Relaxed structures from a DFT study of the fcc Cu(111) / I4/mmm Pt2Si(112) junction

They can include metastable forms and reference structures, such as a clean host or a free molecule. Learned potentials proposed many of the starting structures, and made any amorphous part.

The stack (Cu80Pt40Si20), relaxed in r2SCAN under constraints:
140
Lattice="6.8004 0 0 -2.32 13.2083 0 0 0 32" pbc="T T F"
Cu 5.143 0.176 6.5
Cu 0.748 1.001 6.5
Cu 3.153 1.827 6.5
Cu 5.558 2.652 6.5
Cu 1.163 3.478 6.5
Cu 3.568 4.303 6.5
Cu -0.827 5.129 6.5
Cu 1.578 5.954 6.5
Cu 3.983 6.78 6.5
Cu -0.412 7.605 6.5
Cu 1.993 8.431 6.5
Cu 4.398 9.256 6.5
Cu 0.003 10.082 6.5
Cu 2.408 10.907 6.5
Cu -1.987 11.733 6.5
Cu 0.418 12.558 6.5
Cu 3.717 0.471 8.554
Cu 6.122 1.296 8.554
Cu 1.726 2.122 8.554
Cu 4.132 2.947 8.554
Cu -0.264 3.773 8.554
Cu 2.142 4.598 8.554
Cu 4.547 5.424 8.554
Cu 0.151 6.249 8.554
Cu 2.557 7.075 8.554
Cu 4.962 7.9 8.554
Cu 0.566 8.726 8.554
Cu 2.972 9.551 8.554
Cu -1.424 10.377 8.554
Cu 0.982 11.202 8.554
Cu 3.387 12.028 8.554
Cu -1.009 12.854 8.554
Cu 2.286 0.757 10.585
Cu 4.707 1.587 10.587
Cu 0.31 2.424 10.57
Cu 2.719 3.24 10.597
Cu 5.114 4.077 10.603
Cu 0.728 4.906 10.589
Cu 3.133 5.714 10.592
Cu 5.546 6.547 10.576
Cu 1.142 7.369 10.605
Cu 3.528 8.192 10.604
Cu -0.87 9.016 10.609
Cu 1.535 9.847 10.604
Cu 3.937 10.668 10.604
Cu -0.459 11.492 10.613
Cu 1.946 12.321 10.626
Cu 4.344 13.144 10.604
Cu 0.832 1.068 12.604
Cu 3.281 1.851 12.608
Cu 5.7 2.726 12.616
Cu 1.292 3.58 12.613
Cu -0.674 5.199 12.638
Cu 4.167 6.824 12.609
Cu 5.204 0.251 12.701
Cu 3.676 4.376 12.678
Cu 1.753 6.005 12.668
Cu -0.25 7.658 12.656
Cu 2.096 8.505 12.678
Cu 4.48 9.306 12.662
Cu 0.089 10.117 12.663
Cu 2.497 10.965 12.682
Cu -1.923 11.799 12.665
Cu 0.485 12.635 12.684
Cu 1.842 2.244 14.523
Cu 4.239 2.917 14.573
Cu 2.839 7.129 14.605
Cu 0.972 11.237 14.648
Cu 6.183 1.405 14.68
Cu -0.078 3.831 14.689
Cu 4.769 5.428 14.705
Cu 0.391 6.295 14.688
Cu 5.191 7.928 14.662
Cu -1.406 10.437 14.67
Cu 3.412 12.122 14.734
Cu -1.005 12.951 14.704
Cu 0.722 8.746 14.847
Cu 3.068 9.655 14.775
Cu 3.715 0.507 15.006
Cu 2.366 4.677 15.043
Pt 6.559 0.218 16.911
Pt 1.992 1.842 16.95
Si -0.323 2.696 16.852
Pt 4.173 3.608 16.946
Pt -0.389 5.184 16.907
Si 4.108 6.065 16.905
Pt 1.828 6.879 16.904
Pt 4.165 8.503 16.899
Si 1.92 9.333 16.938
Pt -0.321 10.154 16.922
Pt 1.988 11.789 16.93
Si -0.269 12.603 16.944
Pt 5.366 1.901 18.934
Si 3.079 2.734 18.914
Pt 0.789 3.549 18.939
Si 0.76 6.016 18.913
Pt 5.294 6.862 18.949
Si -1.486 9.325 18.902
Si 3.07 12.643 18.927
Pt 3.106 0.245 19.001
Pt 3.044 5.222 18.98
Pt 0.788 8.496 18.992
Pt 3.044 10.159 18.989
Pt -1.463 11.792 18.971
Pt 6.473 0.268 20.98
Pt 1.948 1.917 20.982
Si -0.333 2.739 21
Pt 4.188 3.561 20.977
Pt -0.338 5.209 20.977
Si 4.184 6.038 21.012
Pt 1.9 6.864 20.992
Pt 4.191 8.509 20.985
Si 1.909 9.338 21.023
Pt -0.372 10.166 20.988
Pt 1.917 11.813 20.996
Si -0.367 12.643 21.02
Pt 3.051 0.284 23.029
Pt 5.332 1.929 23.025
Si 3.051 2.757 23.027
Pt 0.771 3.586 23.029
Pt 3.051 5.231 23.025
Si 0.771 6.059 23.027
Pt 5.291 6.888 23.029
Pt 0.771 8.533 23.025
Si -1.509 9.361 23.027
Pt 3.011 10.19 23.029
Pt -1.509 11.835 23.025
Si 3.011 12.663 23.027
Pt 6.375 0.383 25.083
Pt 1.855 2.028 25.079
Si -0.425 2.857 25.081
Pt 4.095 3.686 25.083
Pt -0.425 5.331 25.079
Si 4.095 6.159 25.081
Pt 1.815 6.988 25.083
Pt 4.095 8.633 25.079
Si 1.815 9.461 25.081
Pt -0.465 10.29 25.083
Pt 1.815 11.935 25.079
Si -0.465 12.763 25.081

The stack (Cu80Pt40Si20), relaxed in r2SCAN under constraints:
140
Lattice="6.8004 0 0 -2.32 13.2083 0 0 0 32" pbc="T T F"
Cu 5.143 0.176 6.5
Cu 0.748 1.001 6.5
Cu 3.153 1.827 6.5
Cu 5.558 2.652 6.5
Cu 1.163 3.478 6.5
Cu 3.568 4.303 6.5
Cu -0.827 5.129 6.5
Cu 1.578 5.954 6.5
Cu 3.983 6.78 6.5
Cu -0.412 7.605 6.5
Cu 1.993 8.431 6.5
Cu 4.398 9.256 6.5
Cu 0.003 10.082 6.5
Cu 2.408 10.907 6.5
Cu -1.987 11.733 6.5
Cu 0.418 12.558 6.5
Cu 3.717 0.471 8.554
Cu 6.122 1.296 8.554
Cu 1.726 2.122 8.554
Cu 4.132 2.947 8.554
Cu -0.264 3.773 8.554
Cu 2.142 4.598 8.554
Cu 4.547 5.424 8.554
Cu 0.151 6.249 8.554
Cu 2.557 7.075 8.554
Cu 4.962 7.9 8.554
Cu 0.566 8.726 8.554
Cu 2.972 9.551 8.554
Cu -1.424 10.377 8.554
Cu 0.982 11.202 8.554
Cu 3.387 12.028 8.554
Cu -1.009 12.854 8.554
Cu 2.307 0.759 10.586
Cu 4.721 1.597 10.57
Cu 0.314 2.418 10.599
Cu 2.702 3.241 10.601
Cu 5.109 4.068 10.609
Cu 0.708 4.894 10.605
Cu 3.111 5.713 10.602
Cu 5.515 6.539 10.618
Cu 1.114 7.368 10.623
Cu 3.511 8.185 10.603
Cu -0.867 9.014 10.588
Cu 1.551 9.843 10.594
Cu 3.951 10.677 10.578
Cu -0.436 11.495 10.605
Cu 1.96 12.333 10.606
Cu 4.376 13.158 10.584
Cu 5.291 0.257 12.635
Cu 0.922 1.047 12.636
Cu 3.345 1.87 12.594
Cu 4.467 9.311 12.601
Cu 0.118 10.109 12.627
Cu 2.522 10.993 12.634
Cu -1.878 11.835 12.617
Cu 5.727 2.72 12.653
Cu 1.272 3.551 12.675
Cu 3.676 4.346 12.656
Cu -0.717 5.17 12.682
Cu 1.684 6.015 12.671
Cu 4.061 6.831 12.67
Cu -0.341 7.677 12.686
Cu 2.052 8.502 12.697
Cu 0.515 12.635 12.689
Cu -1.375 10.474 14.516
Cu 2.012 2.136 14.567
Cu 1.024 11.192 14.619
Cu 3.923 0.475 14.71
Cu 6.395 1.381 14.653
Cu 4.37 2.944 14.672
Cu 2.277 4.686 14.724
Cu 4.608 5.446 14.692
Cu 0.213 6.296 14.666
Cu 2.632 7.182 14.737
Cu 4.981 7.968 14.709
Cu 3 9.685 14.665
Cu 3.535 12.122 14.696
Cu -0.078 3.818 14.906
Cu 0.565 8.783 14.953
Cu -0.828 12.909 15.12
Pt 5.749 0.421 16.91
Si 3.446 1.341 16.882
Pt 1.144 2.147 16.903
Pt 3.479 3.78 16.894
Si 1.217 4.598 16.926
Pt 5.779 5.435 16.934
Pt 1.282 7.053 16.937
Si -0.956 7.892 16.947
Pt 3.561 8.672 16.906
Pt -0.983 10.336 16.944
Si 3.503 11.13 16.879
Pt 1.207 12.068 16.943
Si 0.086 1.277 18.907
Pt 4.619 2.123 18.938
Si 4.629 4.587 18.908
Si 2.387 7.9 18.926
Pt 2.373 10.365 18.941
Si 0.094 11.216 18.921
Pt 2.375 0.489 18.964
Pt 0.106 3.761 18.991
Pt 2.359 5.421 18.982
Pt 4.656 7.058 18.982
Pt 0.105 8.725 19.006
Pt 4.601 12.018 18.953
Pt 5.786 0.476 20.976
Si 3.507 1.303 21.007
Pt 1.224 2.125 20.989
Pt 3.513 3.77 20.982
Si 1.232 4.6 21.021
Pt 5.751 5.428 20.991
Pt 1.239 7.075 20.995
Si -1.045 7.907 21.023
Pt 3.476 8.739 20.983
Pt -1.047 10.389 20.987
Si 3.472 11.212 21.004
Pt 1.192 12.037 20.977
Pt 2.375 0.494 23.026
Si 0.095 1.323 23.027
Pt 4.615 2.151 23.029
Pt 0.095 3.796 23.026
Si 4.615 4.625 23.027
Pt 2.335 5.453 23.029
Pt 4.615 7.098 23.026
Si 2.335 7.927 23.027
Pt 0.054 8.755 23.029
Pt 2.335 10.4 23.026
Si 0.055 11.229 23.027
Pt 4.575 12.058 23.029
Pt 5.699 0.594 25.08
Si 3.419 1.422 25.081
Pt 1.138 2.251 25.083
Pt 3.419 3.896 25.08
Si 1.138 4.725 25.081
Pt 5.659 5.553 25.083
Pt 1.139 7.198 25.08
Si -1.142 8.027 25.081
Pt 3.378 8.855 25.083
Pt -1.142 10.5 25.08
Si 3.379 11.329 25.081
Pt 1.098 12.157 25.083

The stack (Cu80Pt40Si20), relaxed in r2SCAN under constraints:
140
Lattice="6.8004 0 0 -2.32 13.2083 0 0 0 32" pbc="T T F"
Cu 5.143 0.176 6.5
Cu 0.748 1.001 6.5
Cu 3.153 1.827 6.5
Cu 5.558 2.652 6.5
Cu 1.163 3.478 6.5
Cu 3.568 4.303 6.5
Cu -0.827 5.129 6.5
Cu 1.578 5.954 6.5
Cu 3.983 6.78 6.5
Cu -0.412 7.605 6.5
Cu 1.993 8.431 6.5
Cu 4.398 9.256 6.5
Cu 0.003 10.082 6.5
Cu 2.408 10.907 6.5
Cu -1.987 11.733 6.5
Cu 0.418 12.558 6.5
Cu 3.717 0.471 8.554
Cu 6.122 1.296 8.554
Cu 1.726 2.122 8.554
Cu 4.132 2.947 8.554
Cu -0.264 3.773 8.554
Cu 2.142 4.598 8.554
Cu 4.547 5.424 8.554
Cu 0.151 6.249 8.554
Cu 2.557 7.075 8.554
Cu 4.962 7.9 8.554
Cu 0.566 8.726 8.554
Cu 2.972 9.551 8.554
Cu -1.424 10.377 8.554
Cu 0.982 11.202 8.554
Cu 3.387 12.028 8.554
Cu -1.009 12.854 8.554
Cu 2.277 0.762 10.603
Cu 4.688 1.591 10.609
Cu 0.286 2.416 10.602
Cu 2.692 3.234 10.604
Cu 5.096 4.064 10.62
Cu 0.7 4.892 10.615
Cu 3.105 5.708 10.595
Cu 5.531 6.54 10.579
Cu 1.146 7.367 10.585
Cu 3.546 8.199 10.579
Cu -0.848 9.02 10.605
Cu 1.548 9.861 10.598
Cu 3.96 10.677 10.588
Cu -0.435 11.493 10.589
Cu 1.974 12.33 10.585
Cu 4.364 13.145 10.61
Cu 4.083 6.825 12.588
Cu -0.259 7.642 12.619
Cu 2.124 8.529 12.614
Cu 4.521 9.348 12.631
Cu 2.561 10.991 12.642
Cu -1.821 11.772 12.65
Cu 0.583 12.607 12.619
Cu 5.272 0.254 12.678
Cu 0.83 1.064 12.672
Cu 3.241 1.859 12.655
Cu 5.651 2.7 12.682
Cu 1.25 3.544 12.665
Cu 3.629 4.358 12.674
Cu -0.758 5.203 12.677
Cu 1.659 6.014 12.673
Cu 0.121 10.153 12.676
Cu 5.075 7.934 14.512
Cu 2.626 7.219 14.591
Cu -0.76 12.868 14.615
Cu 3.902 0.482 14.748
Cu 1.793 2.215 14.681
Cu 4.136 2.957 14.669
Cu -0.219 3.822 14.675
Cu 4.554 5.462 14.735
Cu 0.688 8.743 14.652
Cu 3.159 9.672 14.722
Cu 1.179 11.237 14.698
Cu 3.647 12.139 14.661
Cu 2.19 4.711 14.788
Cu 0.185 6.313 14.822
Cu 6.233 1.379 14.888
Cu -1.234 10.394 14.919
Si 0.527 12.278 16.833
Pt 2.906 1.514 16.897
Si 0.632 2.372 16.874
Pt 5.185 3.229 16.933
Pt 0.669 4.828 16.939
Pt 2.948 6.403 16.918
Si 2.818 8.865 16.924
Pt 0.557 9.803 16.939
Pt 2.81 11.357 16.912
Pt -1.774 13.127 16.899
Si 5.241 5.7 16.988
Pt 5.125 8.147 16.964
Si 4.027 2.347 18.902
Si 1.77 5.651 18.934
Si -0.54 8.987 18.933
Pt -0.559 11.465 18.948
Si 3.954 12.257 18.897
Pt 1.689 13.085 18.932
Pt 6.299 1.53 18.969
Pt 1.75 3.17 18.965
Pt 4.043 4.814 18.997
Pt -0.515 6.5 19.016
Pt 1.743 8.121 18.968
Pt 3.97 9.795 18.979
Pt 2.901 1.533 20.979
Si 0.62 2.36 21.014
Pt 5.141 3.184 20.992
Pt 0.626 4.832 20.993
Si 5.141 5.665 21.03
Pt 2.86 6.499 20.991
Pt 5.133 8.152 20.995
Si 2.851 8.978 21.016
Pt 0.569 9.808 20.982
Pt 2.845 11.456 20.983
Si 0.568 12.279 21.003
Pt -1.713 13.099 20.982
Pt 6.279 1.559 23.027
Si 3.999 2.388 23.029
Pt 1.718 3.217 23.031
Pt 3.999 4.862 23.027
Si 1.719 5.69 23.029
Pt -0.562 6.519 23.031
Pt 1.719 8.164 23.027
Si -0.562 8.992 23.029
Pt 3.959 9.821 23.031
Pt -0.561 11.466 23.027
Si 3.959 12.294 23.029
Pt 1.679 13.123 23.031
Pt 0.522 0.014 25.085
Pt 2.803 1.659 25.082
Si 0.522 2.488 25.083
Pt 5.042 3.316 25.085
Pt 0.522 4.961 25.082
Si 5.043 5.79 25.083
Pt 2.762 6.618 25.085
Pt 5.043 8.263 25.082
Si 2.762 9.092 25.083
Pt 0.482 9.92 25.085
Pt 2.763 11.565 25.082
Si 0.482 12.394 25.083

The stack (Cu79Pt40Si20), relaxed in r2SCAN under constraints:
139
Lattice="6.8004 0 0 -2.32 13.2083 0 0 0 32" pbc="T T F"
Cu 5.143 0.176 6.5
Cu 0.748 1.001 6.5
Cu 3.153 1.827 6.5
Cu 5.558 2.652 6.5
Cu 1.163 3.478 6.5
Cu 3.568 4.303 6.5
Cu -0.827 5.129 6.5
Cu 1.578 5.954 6.5
Cu 3.983 6.78 6.5
Cu -0.412 7.605 6.5
Cu 1.993 8.431 6.5
Cu 4.398 9.256 6.5
Cu 0.003 10.082 6.5
Cu 2.408 10.907 6.5
Cu -1.987 11.733 6.5
Cu 0.418 12.558 6.5
Cu 3.717 0.471 8.554
Cu 6.122 1.296 8.554
Cu 1.726 2.122 8.554
Cu 4.132 2.947 8.554
Cu -0.264 3.773 8.554
Cu 2.142 4.598 8.554
Cu 4.547 5.424 8.554
Cu 0.151 6.249 8.554
Cu 2.557 7.075 8.554
Cu 4.962 7.9 8.554
Cu 0.566 8.726 8.554
Cu 2.972 9.551 8.554
Cu -1.424 10.377 8.554
Cu 0.982 11.202 8.554
Cu 3.387 12.028 8.554
Cu -1.009 12.854 8.554
Cu 2.288 0.761 10.6
Cu 4.687 1.588 10.596
Cu 0.292 2.412 10.596
Cu 2.693 3.232 10.608
Cu 5.093 4.069 10.614
Cu 0.685 4.891 10.606
Cu 3.101 5.713 10.595
Cu 5.514 6.546 10.598
Cu 1.129 7.375 10.603
Cu 3.533 8.186 10.624
Cu -0.863 9.031 10.592
Cu 1.565 9.834 10.596
Cu 3.968 10.663 10.575
Cu -0.415 11.494 10.569
Cu 1.975 12.31 10.599
Cu 4.361 13.144 10.594
Cu 0.85 1.041 12.639
Cu 5.658 2.718 12.648
Cu 1.647 6.032 12.636
Cu -0.316 7.702 12.629
Cu 0.167 10.148 12.624
Cu 2.589 10.922 12.632
Cu -1.795 11.77 12.581
Cu 0.578 12.621 12.64
Cu 5.246 0.236 12.659
Cu 3.257 1.862 12.664
Cu 1.234 3.544 12.654
Cu 3.626 4.376 12.666
Cu -0.78 5.215 12.691
Cu 4.045 6.797 12.666
Cu 2.131 8.475 12.721
Cu 4.502 9.316 12.663
Cu 4.18 3.002 14.636
Cu 0.178 6.424 14.631
Cu 4.948 7.863 14.606
Cu 1.255 11.298 14.624
Cu 3.666 12.032 14.557
Cu 6.23 1.396 14.678
Cu 1.763 2.154 14.655
Cu -0.194 3.894 14.72
Cu 2.14 4.717 14.675
Cu 0.718 8.834 14.693
Cu -1.236 10.381 14.666
Cu -0.784 12.851 14.67
Cu 3.873 0.532 14.877
Cu 4.527 5.482 14.88
Cu 3.129 9.545 14.978
Pt 2.943 7.17 16.585
Si 0.616 7.881 16.836
Si -1.755 11.334 16.807
Pt 0.607 0.562 16.854
Si 5.139 1.39 16.867
Pt 2.904 2.235 16.895
Pt 5.207 3.842 16.894
Si 2.974 4.705 16.876
Pt 0.701 5.444 16.855
Pt 5.132 8.85 16.867
Pt 0.541 10.409 16.868
Pt 2.742 12.156 16.863
Si 3.949 7.956 18.742
Pt 4.016 0.546 18.936
Si 1.744 1.371 18.858
Pt 6.274 2.203 18.926
Pt 1.769 3.845 18.923
Si -0.503 4.689 18.871
Pt 3.998 5.528 18.905
Pt -0.533 7.147 18.873
Pt 1.711 8.782 18.863
Pt 3.966 10.462 18.885
Si 1.684 11.265 18.85
Pt -0.589 12.107 18.881
Pt 0.619 0.543 20.917
Pt 2.859 2.212 20.929
Pt 5.142 3.859 20.922
Si 2.863 4.697 20.949
Pt 0.579 5.523 20.916
Pt 2.858 7.171 20.898
Si 0.574 7.993 20.93
Pt 5.086 8.804 20.886
Pt 0.57 10.456 20.906
Si -1.708 11.274 20.935
Pt 2.814 12.106 20.919
Si 5.14 1.379 20.956
Pt 4 0.573 22.953
Si 1.72 1.402 22.955
Pt 6.24 2.23 22.956
Pt 1.72 3.875 22.953
Si -0.56 4.704 22.955
Pt 3.96 5.532 22.956
Pt -0.56 7.177 22.953
Si 3.96 8.006 22.955
Pt 1.68 8.834 22.956
Pt 3.961 10.479 22.953
Si 1.68 11.308 22.955
Pt -0.6 12.137 22.956
Pt 0.524 0.673 25.007
Si 5.044 1.502 25.009
Pt 2.764 2.33 25.011
Pt 5.044 3.975 25.007
Si 2.764 4.804 25.009
Pt 0.484 5.632 25.011
Pt 2.764 7.277 25.007
Si 0.484 8.106 25.009
Pt 5.004 8.934 25.011
Pt 0.484 10.579 25.007
Si -1.796 11.408 25.009
Pt 2.724 12.236 25.011

The stack (Cu79Pt40Si20), relaxed in r2SCAN under constraints:
139
Lattice="6.8004 0 0 -2.32 13.2083 0 0 0 32" pbc="T T F"
Cu 5.143 0.176 6.5
Cu 0.748 1.001 6.5
Cu 3.153 1.827 6.5
Cu 5.558 2.652 6.5
Cu 1.163 3.478 6.5
Cu 3.568 4.303 6.5
Cu -0.827 5.129 6.5
Cu 1.578 5.954 6.5
Cu 3.983 6.78 6.5
Cu -0.412 7.605 6.5
Cu 1.993 8.431 6.5
Cu 4.398 9.256 6.5
Cu 0.003 10.082 6.5
Cu 2.408 10.907 6.5
Cu -1.987 11.733 6.5
Cu 0.418 12.558 6.5
Cu 3.717 0.471 8.554
Cu 6.122 1.296 8.554
Cu 1.726 2.122 8.554
Cu 4.132 2.947 8.554
Cu -0.264 3.773 8.554
Cu 2.142 4.598 8.554
Cu 4.547 5.424 8.554
Cu 0.151 6.249 8.554
Cu 2.557 7.075 8.554
Cu 4.962 7.9 8.554
Cu 0.566 8.726 8.554
Cu 2.972 9.551 8.554
Cu -1.424 10.377 8.554
Cu 0.982 11.202 8.554
Cu 3.387 12.028 8.554
Cu -1.009 12.854 8.554
Cu 2.312 0.76 10.591
Cu 4.707 1.613 10.575
Cu 0.325 2.403 10.61
Cu 2.721 3.226 10.614
Cu 5.132 4.07 10.61
Cu 0.741 4.888 10.609
Cu 3.123 5.695 10.601
Cu 5.539 6.533 10.587
Cu 1.104 7.354 10.618
Cu 3.498 8.162 10.587
Cu -0.901 9.003 10.595
Cu 1.514 9.861 10.582
Cu 3.925 10.666 10.596
Cu -0.46 11.489 10.603
Cu 1.966 12.326 10.587
Cu 4.392 13.136 10.587
Cu 5.31 0.306 12.555
Cu 4.169 6.758 12.623
Cu 2.016 8.545 12.603
Cu 4.349 9.283 12.601
Cu 0.007 10.085 12.621
Cu 0.537 12.584 12.634
Cu 0.933 1.003 12.664
Cu 3.325 1.827 12.688
Cu 5.729 2.703 12.663
Cu 1.307 3.557 12.682
Cu 3.729 4.314 12.666
Cu -0.628 5.229 12.653
Cu 1.775 6.075 12.727
Cu -0.327 7.68 12.723
Cu 2.453 11 12.677
Cu -1.927 11.752 12.688
Cu 3.28 7.848 14.537
Cu 5.342 4.136 14.636
Cu 0.66 11.137 14.63
Cu 2.708 12.586 14.642
Cu 0.398 2.29 14.664
Cu 2.718 3.112 14.673
Cu 0.852 5.017 14.73
Cu -1.365 9.349 14.657
Cu 2.508 0.528 14.754
Cu 3.236 5.474 14.797
Cu 0.88 8.515 14.815
Cu 4.778 1.751 14.948
Cu 5.579 6.738 14.851
Cu 3.071 10.213 14.944
Cu -1.735 11.83 15.088
Pt 1.831 6.904 16.704
Pt 6.333 0.357 16.757
Si -0.47 2.829 16.813
Pt 4.049 3.674 16.846
Pt 1.819 1.951 16.854
Pt -0.447 5.273 16.894
Si 4.127 6.158 16.883
Pt 4.133 8.584 16.855
Si 1.85 9.379 16.872
Pt -0.425 10.23 16.877
Pt 1.816 11.843 16.892
Si -0.446 12.724 16.873
Si 2.979 2.804 18.847
Si 0.737 6.119 18.818
Si 2.977 12.735 18.823
Pt 3.005 0.335 18.906
Pt 5.269 1.989 18.877
Pt 0.709 3.631 18.886
Pt 2.985 5.292 18.896
Pt 5.242 6.949 18.927
Pt 0.736 8.561 18.891
Si -1.552 9.411 18.87
Pt 2.974 10.235 18.923
Pt -1.566 11.896 18.892
Pt 6.405 0.329 20.906
Pt 1.886 1.974 20.912
Si -0.396 2.8 20.939
Pt 4.126 3.625 20.908
Pt -0.385 5.272 20.908
Pt 1.849 6.927 20.913
Pt 4.13 8.574 20.929
Si 1.849 9.402 20.949
Pt -0.427 10.231 20.913
Pt 1.853 11.882 20.912
Si -0.433 12.705 20.947
Si 4.128 6.094 20.952
Pt 3.028 0.303 22.955
Pt 5.308 1.948 22.959
Si 3.028 2.777 22.957
Pt 0.748 3.605 22.955
Pt 3.028 5.25 22.959
Si 0.748 6.079 22.957
Pt 5.268 6.907 22.955
Pt 0.748 8.552 22.959
Si -1.532 9.381 22.957
Pt 2.988 10.209 22.955
Pt -1.532 11.854 22.959
Si 2.988 12.683 22.957
Pt 6.504 0.203 25.009
Pt 1.984 1.848 25.013
Si -0.296 2.677 25.011
Pt 4.224 3.506 25.009
Pt -0.296 5.151 25.013
Si 4.224 5.979 25.011
Pt 1.944 6.808 25.009
Pt 4.224 8.453 25.013
Si 1.944 9.281 25.011
Pt -0.336 10.11 25.009
Pt 1.944 11.755 25.013
Si -0.336 12.583 25.011

The stack (Cu80Pt40Si20), relaxed in r2SCAN under constraints:
140
Lattice="6.8004 0 0 -2.32 13.2083 0 0 0 32" pbc="T T F"
Cu 5.143 0.176 6.5
Cu 0.748 1.001 6.5
Cu 3.153 1.827 6.5
Cu 5.558 2.652 6.5
Cu 1.163 3.478 6.5
Cu 3.568 4.303 6.5
Cu -0.827 5.129 6.5
Cu 1.578 5.954 6.5
Cu 3.983 6.78 6.5
Cu -0.412 7.605 6.5
Cu 1.993 8.431 6.5
Cu 4.398 9.256 6.5
Cu 0.003 10.082 6.5
Cu 2.408 10.907 6.5
Cu -1.987 11.733 6.5
Cu 0.418 12.558 6.5
Cu 3.717 0.471 8.554
Cu 6.122 1.296 8.554
Cu 1.726 2.122 8.554
Cu 4.132 2.947 8.554
Cu -0.264 3.773 8.554
Cu 2.142 4.598 8.554
Cu 4.547 5.424 8.554
Cu 0.151 6.249 8.554
Cu 2.557 7.075 8.554
Cu 4.962 7.9 8.554
Cu 0.566 8.726 8.554
Cu 2.972 9.551 8.554
Cu -1.424 10.377 8.554
Cu 0.982 11.202 8.554
Cu 3.387 12.028 8.554
Cu -1.009 12.854 8.554
Cu 2.295 0.754 10.584
Cu 4.712 1.602 10.554
Cu 0.323 2.415 10.589
Cu 2.702 3.263 10.578
Cu 5.1 4.074 10.606
Cu 0.713 4.897 10.61
Cu 3.115 5.729 10.61
Cu 5.525 6.543 10.606
Cu 1.12 7.364 10.619
Cu 3.523 8.193 10.614
Cu -0.871 9.011 10.63
Cu 1.525 9.838 10.616
Cu 3.935 10.666 10.604
Cu -0.452 11.468 10.598
Cu 1.958 12.313 10.597
Cu 4.381 13.149 10.58
Cu 3.28 1.917 12.547
Cu 5.273 0.274 12.567
Cu 5.728 2.712 12.612
Cu -1.897 11.81 12.632
Cu 0.494 12.563 12.621
Cu 0.888 1.066 12.663
Cu 1.307 3.563 12.663
Cu 3.666 4.388 12.686
Cu -0.709 5.174 12.665
Cu 1.7 6.001 12.699
Cu 4.113 6.843 12.668
Cu -0.309 7.656 12.698
Cu 2.074 8.487 12.678
Cu 4.48 9.322 12.678
Cu 0.098 10.13 12.744
Cu 2.469 10.955 12.669
Cu 3.749 0.523 14.459
Cu 1.939 2.245 14.644
Cu 4.347 2.951 14.582
Cu 3.38 12.186 14.564
Cu -0.06 3.78 14.716
Cu 4.706 5.483 14.72
Cu 0.254 6.248 14.719
Cu 2.707 7.115 14.681
Cu 5.09 7.999 14.747
Cu 2.997 9.594 14.727
Cu -1.423 10.546 14.686
Cu -0.888 12.953 14.738
Cu 6.296 1.335 14.761
Cu 0.635 8.748 14.797
Cu 2.33 4.671 14.975
Cu 1.05 11.287 15.296
Pt 4.649 0.352 16.707
Pt 3.506 11.069 16.752
Pt 1.368 1.36 16.933
Si 5.988 2.362 16.931
Pt -0.8 4.841 16.922
Si 3.689 5.681 16.923
Pt 1.453 6.595 16.938
Pt -0.668 9.743 16.949
Pt 3.672 3.215 16.979
Pt 3.773 8.136 16.976
Si 1.618 9.2 16.959
Si -0.933 12.152 16.961
Si 2.642 12.287 18.809
Si 2.564 2.32 18.925
Si 0.356 5.674 18.921
Pt 0.344 13.053 18.927
Pt 0.335 3.188 18.958
Pt 2.616 4.841 19.004
Pt 4.881 6.488 18.991
Pt 0.395 8.147 19.013
Si 4.929 8.943 18.983
Pt 4.859 1.593 19.096
Pt 2.636 9.801 19.09
Pt -1.872 11.402 19.086
Pt 1.501 1.559 21.015
Pt 3.726 3.226 21.047
Pt -0.761 4.848 21.009
Si 3.757 5.675 21.049
Pt 1.477 6.502 21.02
Pt 3.781 8.13 21.048
Pt 1.487 11.483 21.007
Si -0.782 12.305 21.049
Pt 3.712 13.107 21.011
Si 6.024 2.385 21.066
Si 1.497 8.98 21.072
Pt -0.771 9.794 21.062
Pt 4.901 1.572 23.07
Si 2.621 2.4 23.072
Pt 0.341 3.229 23.074
Pt 2.621 4.874 23.07
Si 0.341 5.702 23.072
Pt 4.861 6.531 23.074
Pt 0.341 8.176 23.07
Si 4.861 9.004 23.072
Pt 2.581 9.833 23.074
Pt -1.939 11.478 23.07
Si 2.581 12.306 23.072
Pt 0.301 13.135 23.074
Pt 5.945 0.026 25.128
Pt 1.425 1.671 25.124
Si 5.945 2.5 25.126
Pt 3.665 3.328 25.128
Pt -0.855 4.973 25.124
Si 3.665 5.802 25.126
Pt 1.384 6.63 25.128
Pt 3.665 8.275 25.124
Si 1.385 9.104 25.126
Pt -0.896 9.933 25.128
Pt 1.385 11.578 25.124
Si -0.896 12.406 25.126
